Relaxed point defects in TiSn4O10 (P-1)

Each is one defect in a periodic cell, named by the atoms that it adds and removes. Nearby atoms may have rearranged, and its site needn't be the most stable one. Unless it was free, the lattice is the bulk crystal's, which may come from another functional.

One interstitial Co atom (CoO80Sn32Ti8, charge +1, atomic moments summing to 2 μB), loosely relaxed in r2SCAN:
121
Lattice="9.4578 -5.6792 0.0118 9.4711 5.6783 -0.0092 0.011 2.6029 13.1172" pbc="T T T"
Sn 9.502 0.001 0.003
O 8.011 -4.507 0.807
O 3.295 1.138 0.771
O 8.028 1.165 0.801
O 12.738 1.182 0.814
O 3.833 -1.669 0.886
O 13.194 -1.666 0.913
O 8.538 -1.644 0.864
O 8.528 4.006 0.864
O 10.761 -3.122 1.715
O 6.134 -2.954 1.825
O 15.116 -0.176 1.833
O 6.115 2.714 1.799
O 10.826 2.741 1.796
O 10.365 5.458 1.833
O 5.664 -0.171 1.857
O 10.462 -0.207 1.874
Ti 9.319 -1.769 2.598
Ti 4.766 -1.742 2.612
Co 11.826 -1.75 2.614
Ti 14.345 -1.73 2.634
Sn 2.369 0.979 2.585
Sn 7.1 1.091 2.623
Sn 16.565 1.091 2.624
Ti 9.436 3.921 2.607
Sn 11.831 1.202 2.659
O 8.541 -3.318 3.418
O 3.378 -0.569 3.426
O 8.09 -0.541 3.424
O 3.736 2.397 3.366
O 8.537 2.357 3.383
O 13.306 2.405 3.397
O 8.07 5.125 3.397
O 12.903 -0.388 3.515
O 10.476 -1.842 4.335
O 10.38 3.842 4.346
O 5.684 -1.836 4.368
O 1.466 0.988 4.424
O 6.175 1.006 4.439
O 15.649 0.996 4.444
O 5.673 3.817 4.367
O 10.911 1.031 4.468
Sn 4.7 2.187 5.233
Sn 9.455 2.218 5.249
Sn 14.224 2.221 5.25
Sn 7.125 5.033 5.237
Sn 11.839 5.004 5.225
Sn 9.508 -3.471 5.258
Sn 7.1 -0.65 5.252
Sn 11.838 -0.588 5.316
O 8.567 6.235 6.036
O 8.064 -2.271 6.067
O 12.762 -2.261 6.076
O 3.802 0.536 6.056
O 8.543 0.552 6.054
O 13.29 0.584 6.092
O 8.029 3.401 6.066
O 12.77 3.39 6.064
O 10.407 -3.62 7.095
O 6.17 -0.785 7.079
O 10.887 -0.782 7.104
O 5.65 2.068 7.07
O 10.392 2.065 7.083
O 15.147 2.071 7.082
O 6.174 4.907 7.061
O 10.897 4.89 7.058
Sn 7.106 -2.409 7.912
Sn 11.835 -2.412 7.924
Sn 4.739 0.408 7.902
Sn 9.46 0.422 7.91
Sn 14.216 0.427 7.921
Sn 7.083 3.274 7.903
Sn 11.829 3.275 7.907
Sn 9.474 6.086 7.892
O 3.284 1.597 8.681
O 7.998 1.601 8.673
O 12.739 1.601 8.681
O 17.476 1.597 8.681
O 8.545 -1.234 8.767
O 13.295 -1.24 8.767
O 8.549 4.438 8.76
O 13.285 4.444 8.765
O 10.84 -2.545 9.725
O 6.12 3.133 9.722
O 10.838 3.139 9.715
O 15.578 3.141 9.717
O 10.397 5.904 9.742
O 5.662 0.231 9.757
O 10.378 0.229 9.761
O 15.13 0.224 9.757
Ti 9.462 -1.354 10.498
Sn 2.374 1.493 10.502
Sn 7.123 1.496 10.507
Sn 11.828 1.504 10.5
Sn 16.558 1.501 10.509
Ti 4.754 4.317 10.492
Ti 9.474 4.336 10.5
Ti 14.215 4.343 10.504
O 8.097 -0.141 11.314
O 12.843 -0.127 11.281
O 3.824 2.769 11.259
O 8.565 2.765 11.274
O 13.269 2.771 11.259
O 18.001 2.76 11.264
O 8.105 5.555 11.296
O 12.846 5.559 11.307
O 10.372 -1.476 12.227
O 10.399 4.252 12.248
O 6.21 1.401 12.337
O 10.935 1.384 12.341
O 15.635 1.395 12.348
O 5.662 4.235 12.251
O 15.106 4.23 12.259
O 10.943 7.093 12.331
Sn 11.844 -0.33 13.033
Sn 7.098 -0.272 13.103
Sn 4.76 2.572 13.103
Sn 14.16 2.577 13.105
Sn 7.123 5.41 13.087
Sn 11.855 5.434 13.107
Sn 9.459 8.244 13.093

One interstitial Co atom (CoO80Sn32Ti8, charge +2, atomic moments summing to 1 μB), loosely relaxed in r2SCAN:
121
Lattice="9.4578 -5.6792 0.0118 9.4711 5.6783 -0.0092 0.011 2.6029 13.1172" pbc="T T T"
O 8.018 -4.504 0.814
O 3.298 1.134 0.775
O 8.052 1.157 0.813
O 12.728 1.172 0.817
O 3.83 -1.674 0.894
O 8.536 -1.647 0.87
O 8.524 4.002 0.865
O 13.145 -1.67 0.997
O 6.142 -2.952 1.827
O 10.819 -3.044 1.769
O 15.112 -0.18 1.832
O 6.128 2.713 1.788
O 10.815 2.73 1.79
O 10.356 5.473 1.836
O 10.502 -0.281 1.904
O 5.664 -0.168 1.856
Ti 9.248 -1.752 2.605
Ti 4.772 -1.742 2.608
Co 11.831 -1.75 2.616
Ti 14.417 -1.746 2.623
Sn 2.373 0.97 2.579
Sn 7.1 1.092 2.622
Sn 16.565 1.09 2.623
Ti 9.431 3.923 2.606
Sn 11.828 1.209 2.663
O 3.7 2.464 3.337
O 8.546 -3.312 3.417
O 3.388 -0.561 3.431
O 8.077 -0.538 3.433
O 8.535 2.355 3.382
O 13.314 2.391 3.393
O 8.061 5.123 3.395
O 12.847 -0.463 3.466
O 10.523 -1.839 4.252
O 10.383 3.845 4.337
O 5.689 -1.83 4.367
O 1.477 0.998 4.421
O 6.153 1.016 4.428
O 15.643 0.995 4.435
O 5.674 3.821 4.359
O 10.908 1.035 4.465
Sn 4.687 2.204 5.235
Sn 7.131 5.049 5.244
Sn 11.839 5.01 5.227
Sn 9.52 -3.46 5.252
Sn 7.082 -0.631 5.269
Sn 11.833 -0.574 5.321
Sn 9.454 2.227 5.251
Sn 14.231 2.232 5.251
O 8.573 6.251 6.033
O 8.078 -2.252 6.059
O 12.749 -2.253 6.074
O 3.802 0.547 6.053
O 8.537 0.561 6.051
O 13.3 0.58 6.072
O 8.029 3.411 6.064
O 12.771 3.394 6.062
O 10.411 -3.615 7.089
O 6.163 -0.79 7.087
O 10.868 -0.79 7.091
O 5.649 2.068 7.065
O 10.398 2.06 7.077
O 15.157 2.067 7.075
O 6.171 4.907 7.056
O 10.893 4.888 7.054
Sn 7.115 -2.413 7.912
Sn 11.832 -2.407 7.931
Sn 4.736 0.415 7.907
Sn 9.456 0.426 7.912
Sn 14.218 0.428 7.918
Sn 7.081 3.275 7.901
Sn 11.83 3.277 7.907
Sn 9.475 6.089 7.893
O 3.283 1.602 8.685
O 7.996 1.603 8.674
O 12.741 1.6 8.675
O 17.479 1.597 8.687
O 8.544 -1.231 8.772
O 13.29 -1.235 8.77
O 8.55 4.436 8.759
O 13.281 4.448 8.767
O 10.835 -2.547 9.732
O 6.119 3.131 9.723
O 10.837 3.131 9.712
O 15.573 3.14 9.713
O 10.403 5.898 9.74
O 5.662 0.231 9.761
O 10.382 0.225 9.761
O 15.131 0.221 9.754
Ti 9.459 -1.356 10.498
Sn 2.373 1.491 10.506
Sn 7.124 1.496 10.511
Sn 11.832 1.499 10.496
Sn 16.547 1.504 10.513
Ti 4.764 4.313 10.487
Ti 9.478 4.329 10.488
Ti 14.216 4.343 10.499
O 8.1 -0.14 11.318
O 12.861 -0.116 11.298
O 3.819 2.775 11.262
O 8.565 2.765 11.28
O 13.264 2.768 11.265
O 17.99 2.764 11.269
O 8.112 5.562 11.287
O 12.851 5.561 11.311
O 10.363 -1.473 12.249
O 6.211 1.392 12.341
O 10.948 1.376 12.346
O 5.669 4.226 12.255
O 10.4 4.241 12.252
O 15.099 4.215 12.263
O 10.943 7.09 12.335
O 15.618 1.376 12.357
Sn 11.849 -0.346 13.029
Sn 7.089 -0.289 13.094
Sn 4.76 2.564 13.099
Sn 9.525 2.588 13.117
Sn 14.147 2.566 13.107
Sn 7.143 5.392 13.068
Sn 11.854 5.429 13.101
Sn 9.452 8.234 13.089

One interstitial Co atom (CoO80Sn32Ti8, charge +4, atomic moments summing to 1 μB), loosely relaxed in r2SCAN:
121
Lattice="9.4578 -5.6792 0.0118 9.4711 5.6783 -0.0092 0.011 2.6029 13.1172" pbc="T T T"
Sn 7.098 -2.866 0.007
O 7.945 -4.555 0.78
O 13.353 -1.756 0.779
O 3.271 1.058 0.813
O 7.953 1.15 0.792
O 3.877 -1.781 0.857
O 8.59 -1.68 0.89
O 12.558 0.842 0.868
O 8.555 3.986 0.881
Co 11.833 -0.915 1.368
O 11.08 -2.63 1.759
O 6.149 2.757 1.813
O 10.875 2.845 1.77
O 6.167 -2.92 1.851
O 15.07 -0.172 1.875
O 5.641 -0.142 1.867
O 0.853 -0.047 1.887
O 10.309 -0.046 1.908
Ti 4.782 -1.687 2.626
Sn 2.396 1.113 2.646
Sn 7.102 1.117 2.641
Sn 16.55 1.097 2.617
Ti 9.422 4.019 2.629
Ti 14.364 -1.802 2.659
Ti 9.289 -1.745 2.692
Sn 11.757 1.394 2.781
O 12.591 -0.605 3.09
O 8.615 -3.357 3.346
O 3.351 -0.554 3.393
O 8.051 -0.553 3.421
O 3.859 2.371 3.36
O 8.591 2.353 3.356
O 13.361 2.374 3.391
O 8.048 5.123 3.403
O 10.399 3.826 4.338
O 5.659 -1.795 4.378
O 10.357 -1.82 4.358
O 5.61 3.905 4.376
O 1.496 1.042 4.456
O 10.922 1.02 4.531
O 15.7 1.049 4.457
O 6.224 1.051 4.467
Sn 11.806 -0.682 5.235
Sn 11.854 5.009 5.215
Sn 9.483 -3.473 5.277
Sn 7.088 -0.632 5.291
Sn 4.72 2.186 5.257
Sn 9.425 2.228 5.265
Sn 14.244 2.23 5.26
Sn 7.111 5.066 5.259
O 13.324 0.486 5.941
O 8.001 -2.306 6.049
O 12.721 -2.31 6.035
O 3.837 0.514 6.041
O 7.983 3.395 6.038
O 12.755 3.364 6.045
O 8.596 6.212 6.027
O 8.569 0.531 6.055
O 10.378 -3.595 7.113
O 6.167 -0.783 7.109
O 10.932 -0.756 7.101
O 5.633 2.079 7.094
O 10.354 2.103 7.102
O 15.102 2.055 7.101
O 6.187 4.908 7.078
O 10.93 4.906 7.059
Sn 7.089 -2.423 7.914
Sn 11.826 -2.413 7.924
Sn 4.724 0.412 7.907
Sn 9.496 0.428 7.924
Sn 14.173 0.385 7.874
Sn 7.097 3.262 7.899
Sn 11.832 3.269 7.893
Sn 9.493 6.082 7.885
O 12.716 1.569 8.645
O 13.319 -1.282 8.746
O 3.257 1.581 8.682
O 7.985 1.57 8.652
O 17.474 1.581 8.655
O 8.579 4.413 8.747
O 8.568 -1.243 8.758
O 13.296 4.42 8.762
O 10.852 -2.516 9.747
O 15.117 0.218 9.745
O 6.151 3.125 9.74
O 15.597 3.145 9.741
O 10.89 3.155 9.745
O 5.632 0.238 9.774
O 10.357 0.283 9.846
O 10.387 5.913 9.755
Ti 9.424 -1.38 10.474
Sn 2.37 1.507 10.514
Sn 7.135 1.452 10.488
Sn 11.868 1.527 10.501
Sn 16.584 1.471 10.473
Ti 4.826 4.303 10.455
Ti 9.497 4.347 10.469
Ti 14.208 4.343 10.47
O 12.829 -0.124 11.215
O 8.606 2.701 11.223
O 18.029 2.732 11.245
O 8.077 -0.178 11.319
O 3.809 2.779 11.284
O 13.302 2.755 11.29
O 8.102 5.508 11.279
O 12.811 5.523 11.297
O 10.313 -1.455 12.281
O 15.722 1.408 12.333
O 10.37 4.216 12.271
O 5.61 4.26 12.276
O 15.066 4.298 12.291
O 10.946 7.098 12.348
O 6.28 1.436 12.353
O 11.12 1.455 12.677
Sn 11.928 -0.527 12.922
Sn 4.765 2.52 13.093
Sn 9.375 2.599 13.08
Sn 14.313 2.605 13.081
Sn 7.129 5.406 13.072
Sn 11.83 5.406 13.077
Sn 9.444 8.231 13.1

One interstitial Co atom (CoO80Sn32Ti8, charge +3), relaxed in HSE06:
121
Lattice="9.4578 -5.6792 0.0118 9.4711 5.6783 -0.0092 0.011 2.6029 13.1172" pbc="T T T"
O 8.015 -4.501 0.82
O 3.287 1.128 0.777
O 8.073 1.149 0.825
O 12.724 1.166 0.823
O 3.835 -1.679 0.898
O 8.542 -1.632 0.873
O 8.521 3.992 0.863
O 13.061 -1.674 1.107
O 10.824 -3.036 1.779
O 6.16 -2.945 1.834
O 15.101 -0.191 1.82
O 6.128 2.716 1.787
O 10.815 2.707 1.795
O 10.342 5.459 1.833
O 5.665 -0.166 1.857
O 10.597 -0.397 1.952
Ti 9.189 -1.756 2.598
Co 11.834 -1.755 2.623
Ti 4.773 -1.734 2.607
Ti 14.478 -1.741 2.627
Sn 2.352 0.953 2.569
Sn 7.099 1.091 2.621
Sn 16.566 1.091 2.622
Ti 9.427 3.91 2.603
Sn 11.849 1.22 2.675
O 3.61 2.567 3.294
O 8.558 -3.302 3.427
O 3.388 -0.545 3.429
O 8.079 -0.54 3.432
O 8.533 2.351 3.383
O 13.327 2.4 3.398
O 8.043 5.114 3.387
O 12.844 -0.474 3.463
O 10.608 -1.839 4.151
O 10.375 3.848 4.334
O 5.69 -1.821 4.367
O 1.479 0.999 4.417
O 6.132 1.022 4.415
O 15.646 0.989 4.429
O 5.667 3.808 4.355
O 10.916 1.037 4.464
Sn 11.84 5.009 5.227
Sn 9.531 -3.469 5.254
Sn 7.07 -0.62 5.281
Sn 11.849 -0.554 5.33
Sn 4.682 2.217 5.257
Sn 9.454 2.232 5.253
Sn 14.242 2.243 5.256
Sn 7.145 5.059 5.251
O 8.099 -2.239 6.046
O 3.802 0.559 6.048
O 8.532 0.569 6.045
O 8.583 6.256 6.036
O 12.745 -2.243 6.073
O 13.312 0.591 6.074
O 8.023 3.414 6.061
O 12.773 3.401 6.062
O 10.416 -3.607 7.082
O 6.164 -0.789 7.091
O 10.865 -0.789 7.077
O 5.647 2.07 7.069
O 10.394 2.06 7.077
O 15.168 2.069 7.074
O 6.173 4.906 7.054
O 10.899 4.893 7.055
Sn 7.122 -2.411 7.912
Sn 11.83 -2.397 7.941
Sn 4.73 0.419 7.911
Sn 9.452 0.431 7.911
Sn 14.226 0.436 7.923
Sn 7.085 3.278 7.905
Sn 11.828 3.279 7.907
Sn 9.482 6.098 7.898
O 3.279 1.61 8.686
O 7.992 1.606 8.676
O 12.745 1.608 8.676
O 17.481 1.603 8.69
O 8.55 -1.228 8.77
O 13.291 -1.226 8.775
O 8.56 4.439 8.757
O 13.283 4.451 8.764
O 10.834 -2.546 9.735
O 6.121 3.135 9.723
O 10.844 3.131 9.715
O 15.573 3.142 9.712
O 10.402 5.897 9.741
O 5.651 0.228 9.763
O 10.38 0.221 9.758
O 15.126 0.222 9.758
Ti 9.455 -1.358 10.494
Sn 2.375 1.492 10.508
Sn 7.12 1.493 10.51
Sn 11.837 1.491 10.494
Sn 16.54 1.507 10.515
Ti 4.769 4.308 10.485
Ti 9.486 4.329 10.474
Ti 14.211 4.344 10.487
O 8.096 -0.138 11.321
O 12.861 -0.117 11.318
O 3.826 2.776 11.263
O 8.566 2.766 11.27
O 13.262 2.761 11.271
O 17.984 2.765 11.27
O 8.109 5.563 11.28
O 12.842 5.554 11.311
O 10.35 -1.483 12.251
O 6.214 1.386 12.341
O 10.95 1.365 12.347
O 5.672 4.215 12.263
O 10.397 4.227 12.259
O 15.09 4.21 12.26
O 10.94 7.08 12.333
O 15.596 1.36 12.366
Sn 11.831 -0.366 13.022
Sn 7.075 -0.302 13.084
Sn 4.759 2.557 13.097
Sn 9.525 2.575 13.084
Sn 14.139 2.579 13.1
Sn 7.155 5.376 13.051
Sn 11.85 5.423 13.101
Sn 9.443 8.223 13.082

One interstitial Co atom (CoO80Sn32Ti8, charge +2, atomic moments summing to 1 μB), relaxed in HSE06:
121
Lattice="9.4578 -5.6792 0.0118 9.4711 5.6783 -0.0092 0.011 2.6029 13.1172" pbc="T T T"
O 8.009 -4.507 0.812
O 3.291 1.132 0.774
O 8.043 1.155 0.809
O 12.727 1.17 0.818
O 3.837 -1.674 0.889
O 8.531 -1.647 0.878
O 8.534 4 0.861
O 13.17 -1.678 0.993
O 6.139 -2.955 1.83
O 10.821 -3.046 1.766
O 15.113 -0.193 1.836
O 6.142 2.721 1.793
O 10.828 2.73 1.796
O 10.358 5.468 1.837
O 10.475 -0.273 1.907
O 5.66 -0.169 1.861
Co 11.831 -1.752 2.616
Ti 14.44 -1.755 2.62
Ti 4.763 -1.743 2.608
Ti 9.224 -1.744 2.606
Sn 2.371 0.975 2.579
Sn 7.1 1.091 2.621
Sn 16.565 1.09 2.622
Ti 9.437 3.921 2.604
Sn 11.83 1.205 2.664
O 3.726 2.454 3.332
O 8.545 -3.301 3.414
O 3.376 -0.561 3.426
O 8.063 -0.547 3.428
O 8.54 2.354 3.378
O 13.312 2.394 3.394
O 8.064 5.124 3.392
O 12.843 -0.462 3.469
O 10.5 -1.831 4.258
O 10.374 3.845 4.342
O 5.678 -1.828 4.369
O 1.476 0.998 4.42
O 6.161 1.015 4.429
O 15.652 0.995 4.437
O 5.678 3.82 4.351
O 10.913 1.035 4.466
Sn 4.688 2.203 5.234
Sn 9.452 2.224 5.249
Sn 11.838 5.008 5.226
Sn 7.141 5.051 5.244
Sn 9.523 -3.455 5.252
Sn 7.075 -0.634 5.273
Sn 11.835 -0.576 5.318
Sn 14.228 2.228 5.25
O 8.535 0.559 6.05
O 8.58 6.254 6.034
O 8.07 -2.255 6.058
O 12.75 -2.253 6.071
O 3.804 0.549 6.051
O 13.297 0.582 6.076
O 8.027 3.41 6.062
O 12.769 3.396 6.062
O 10.409 -3.61 7.089
O 6.164 -0.786 7.091
O 10.879 -0.782 7.092
O 5.646 2.07 7.066
O 10.389 2.063 7.08
O 15.152 2.07 7.077
O 6.177 4.909 7.056
O 10.9 4.893 7.058
Sn 7.111 -2.411 7.914
Sn 11.833 -2.402 7.932
Sn 4.731 0.418 7.909
Sn 9.454 0.427 7.911
Sn 14.218 0.429 7.918
Sn 7.083 3.278 7.902
Sn 11.829 3.276 7.906
Sn 9.478 6.094 7.895
O 3.279 1.607 8.686
O 7.994 1.606 8.678
O 12.742 1.605 8.679
O 17.478 1.602 8.687
O 8.549 -1.231 8.771
O 13.297 -1.234 8.771
O 8.558 4.438 8.758
O 13.286 4.448 8.765
O 10.84 -2.543 9.732
O 6.125 3.134 9.724
O 10.845 3.135 9.715
O 15.577 3.141 9.716
O 10.399 5.9 9.741
O 5.653 0.229 9.762
O 10.375 0.226 9.76
O 15.126 0.223 9.755
Ti 9.46 -1.355 10.499
Sn 2.374 1.494 10.509
Sn 7.123 1.494 10.514
Sn 11.832 1.496 10.497
Sn 16.551 1.505 10.512
Ti 4.766 4.313 10.488
Ti 9.484 4.329 10.487
Ti 14.213 4.341 10.498
O 8.092 -0.143 11.32
O 12.848 -0.127 11.296
O 3.832 2.772 11.26
O 8.573 2.764 11.278
O 13.269 2.762 11.267
O 18 2.763 11.267
O 8.108 5.557 11.281
O 12.841 5.554 11.307
O 10.364 -1.474 12.246
O 6.211 1.39 12.34
O 10.946 1.373 12.345
O 5.668 4.227 12.258
O 10.396 4.237 12.255
O 15.091 4.211 12.262
O 10.942 7.085 12.332
O 15.625 1.377 12.355
Sn 11.847 -0.345 13.031
Sn 7.078 -0.294 13.093
Sn 4.762 2.566 13.101
Sn 9.525 2.588 13.116
Sn 14.145 2.56 13.107
Sn 7.149 5.392 13.061
Sn 11.854 5.428 13.102
Sn 9.457 8.238 13.09

One interstitial Co atom (CoO80Sn32Ti8, charge +1, atomic moments summing to 2 μB), loosely relaxed in HSE06:
121
Lattice="9.4578 -5.6792 0.0118 9.4711 5.6783 -0.0092 0.011 2.6029 13.1172" pbc="T T T"
Sn 9.503 -0.006 0.004
O 8.01 -4.504 0.807
O 3.294 1.139 0.772
O 8.028 1.166 0.8
O 12.736 1.183 0.815
O 3.836 -1.668 0.884
O 13.2 -1.669 0.92
O 8.533 -1.641 0.858
O 8.536 4.007 0.862
O 10.76 -3.12 1.714
O 6.133 -2.956 1.825
O 15.12 -0.178 1.83
O 6.128 2.715 1.801
O 10.833 2.738 1.799
O 10.365 5.454 1.834
O 5.657 -0.173 1.859
O 10.455 -0.21 1.876
Ti 9.3 -1.772 2.594
Ti 4.764 -1.743 2.611
Co 11.818 -1.748 2.613
Ti 14.367 -1.73 2.634
Sn 2.367 0.982 2.581
Sn 7.102 1.089 2.622
Sn 16.566 1.091 2.624
Ti 9.438 3.921 2.605
Sn 11.833 1.199 2.661
O 8.538 -3.318 3.421
O 3.372 -0.567 3.421
O 8.078 -0.542 3.422
O 3.743 2.404 3.357
O 8.544 2.357 3.38
O 13.306 2.407 3.395
O 8.071 5.125 3.395
O 12.904 -0.395 3.511
O 10.47 -1.838 4.331
O 10.377 3.839 4.346
O 5.675 -1.837 4.369
O 1.469 0.985 4.421
O 6.174 1.005 4.437
O 15.65 0.991 4.442
O 5.678 3.815 4.366
O 10.913 1.029 4.466
Sn 7.099 -0.651 5.25
Sn 4.7 2.193 5.23
Sn 9.454 2.216 5.248
Sn 14.224 2.218 5.248
Sn 7.131 5.034 5.236
Sn 11.84 5.005 5.222
Sn 9.509 -3.468 5.253
Sn 11.841 -0.587 5.313
O 8.572 6.239 6.037
O 8.059 -2.271 6.068
O 12.759 -2.259 6.077
O 3.804 0.543 6.054
O 8.544 0.553 6.055
O 13.289 0.586 6.094
O 8.029 3.402 6.067
O 12.769 3.393 6.064
O 10.404 -3.619 7.092
O 6.17 -0.784 7.078
O 10.892 -0.779 7.102
O 5.647 2.067 7.07
O 10.391 2.063 7.083
O 15.145 2.07 7.082
O 6.179 4.908 7.062
O 10.902 4.89 7.059
Sn 7.104 -2.407 7.914
Sn 11.834 -2.409 7.926
Sn 4.737 0.411 7.903
Sn 9.458 0.423 7.91
Sn 14.217 0.427 7.922
Sn 7.083 3.276 7.905
Sn 11.83 3.276 7.909
Sn 9.475 6.089 7.893
O 3.281 1.601 8.685
O 7.998 1.605 8.677
O 12.74 1.606 8.686
O 17.476 1.601 8.686
O 8.549 -1.233 8.768
O 13.3 -1.24 8.77
O 8.554 4.44 8.761
O 13.289 4.445 8.765
O 10.842 -2.544 9.725
O 6.124 3.134 9.724
O 10.844 3.14 9.716
O 15.58 3.142 9.719
O 10.392 5.904 9.743
O 5.655 0.23 9.758
O 10.373 0.229 9.761
O 15.126 0.224 9.759
Ti 9.462 -1.353 10.499
Sn 2.373 1.495 10.504
Sn 7.122 1.495 10.509
Sn 11.829 1.504 10.501
Sn 16.558 1.502 10.511
Ti 4.757 4.317 10.493
Ti 9.475 4.335 10.5
Ti 14.215 4.343 10.504
O 8.09 -0.142 11.313
O 12.836 -0.132 11.283
O 3.829 2.77 11.259
O 8.571 2.766 11.273
O 13.274 2.771 11.263
O 18.006 2.761 11.264
O 8.102 5.553 11.295
O 12.839 5.556 11.306
O 10.371 -1.477 12.225
O 6.208 1.398 12.333
O 10.939 1.379 12.338
O 15.637 1.392 12.346
O 5.659 4.235 12.252
O 10.396 4.246 12.25
O 15.1 4.228 12.258
O 10.943 7.089 12.329
Sn 11.843 -0.334 13.036
Sn 7.093 -0.274 13.103
Sn 4.762 2.573 13.105
Sn 14.16 2.574 13.108
Sn 7.125 5.41 13.087
Sn 11.854 5.433 13.107
Sn 9.46 8.247 13.095

One interstitial Co atom (CoO80Sn32Ti8, charge +4, atomic moments summing to 1 μB), loosely relaxed in HSE06:
121
Lattice="9.4578 -5.6792 0.0118 9.4711 5.6783 -0.0092 0.011 2.6029 13.1172" pbc="T T T"
Sn 7.099 -2.867 0.008
O 7.948 -4.549 0.787
O 13.329 -1.747 0.787
O 3.274 1.073 0.809
O 7.958 1.156 0.801
O 3.869 -1.773 0.859
O 8.584 -1.665 0.895
O 12.554 0.827 0.88
O 8.559 3.989 0.883
Co 11.833 -0.917 1.369
O 11.089 -2.61 1.747
O 6.163 -2.925 1.85
O 6.149 2.754 1.813
O 10.877 2.833 1.776
O 15.074 -0.186 1.864
O 0.863 -0.053 1.885
O 5.64 -0.147 1.868
O 10.333 -0.06 1.903
Ti 4.787 -1.688 2.626
Sn 2.414 1.105 2.643
Sn 7.103 1.118 2.645
Sn 16.541 1.094 2.614
Ti 9.418 4.022 2.632
Ti 14.381 -1.81 2.661
Ti 9.27 -1.746 2.696
Sn 11.771 1.404 2.786
O 12.581 -0.608 3.059
O 8.606 -3.345 3.346
O 3.355 -0.556 3.397
O 8.053 -0.552 3.42
O 3.866 2.371 3.359
O 8.59 2.359 3.358
O 13.364 2.377 3.394
O 8.052 5.126 3.401
O 10.397 3.824 4.337
O 5.659 -1.801 4.377
O 10.349 -1.819 4.357
O 1.498 1.036 4.443
O 5.616 3.899 4.365
O 6.218 1.044 4.464
O 10.921 1.017 4.515
O 15.694 1.036 4.451
Sn 11.785 -0.679 5.242
Sn 11.854 5.008 5.217
Sn 9.491 -3.469 5.277
Sn 7.087 -0.633 5.293
Sn 4.713 2.188 5.256
Sn 9.425 2.228 5.265
Sn 14.241 2.226 5.261
Sn 7.119 5.069 5.259
O 13.311 0.488 5.943
O 12.718 -2.298 6.034
O 3.832 0.521 6.045
O 7.987 3.4 6.04
O 12.755 3.368 6.045
O 8.599 6.221 6.027
O 8.005 -2.301 6.055
O 8.567 0.536 6.057
O 10.385 -3.6 7.109
O 6.165 -0.784 7.108
O 10.923 -0.76 7.103
O 15.106 2.049 7.094
O 5.632 2.079 7.089
O 10.358 2.097 7.096
O 6.187 4.905 7.072
O 10.927 4.903 7.058
Sn 7.086 -2.42 7.916
Sn 11.827 -2.408 7.93
Sn 4.722 0.416 7.908
Sn 9.492 0.434 7.928
Sn 14.175 0.385 7.871
Sn 7.096 3.265 7.898
Sn 11.831 3.271 7.893
Sn 9.493 6.085 7.885
O 12.724 1.578 8.647
O 13.32 -1.274 8.749
O 3.26 1.591 8.688
O 7.984 1.58 8.659
O 17.474 1.588 8.659
O 8.582 4.417 8.749
O 8.568 -1.237 8.765
O 13.297 4.426 8.765
O 10.853 -2.519 9.749
O 15.116 0.213 9.743
O 6.149 3.125 9.738
O 10.894 3.145 9.746
O 15.595 3.142 9.738
O 5.63 0.232 9.774
O 10.365 0.281 9.842
O 10.387 5.907 9.752
Ti 9.423 -1.381 10.472
Sn 2.372 1.507 10.516
Sn 7.134 1.45 10.491
Sn 11.883 1.521 10.498
Sn 16.584 1.471 10.474
Ti 4.832 4.301 10.452
Ti 9.502 4.347 10.464
Ti 14.207 4.343 10.467
O 12.827 -0.125 11.227
O 8.603 2.707 11.229
O 18.029 2.738 11.248
O 8.079 -0.173 11.322
O 3.813 2.783 11.288
O 13.307 2.754 11.294
O 8.104 5.51 11.278
O 12.804 5.523 11.307
O 10.308 -1.46 12.281
O 15.72 1.397 12.331
O 10.364 4.212 12.274
O 5.614 4.254 12.274
O 15.068 4.29 12.291
O 10.941 7.094 12.343
O 6.277 1.428 12.35
O 11.123 1.453 12.699
Sn 11.913 -0.536 12.912
Sn 4.769 2.519 13.091
Sn 9.371 2.601 13.08
Sn 14.317 2.602 13.078
Sn 7.134 5.401 13.068
Sn 11.816 5.409 13.08
Sn 9.442 8.232 13.103
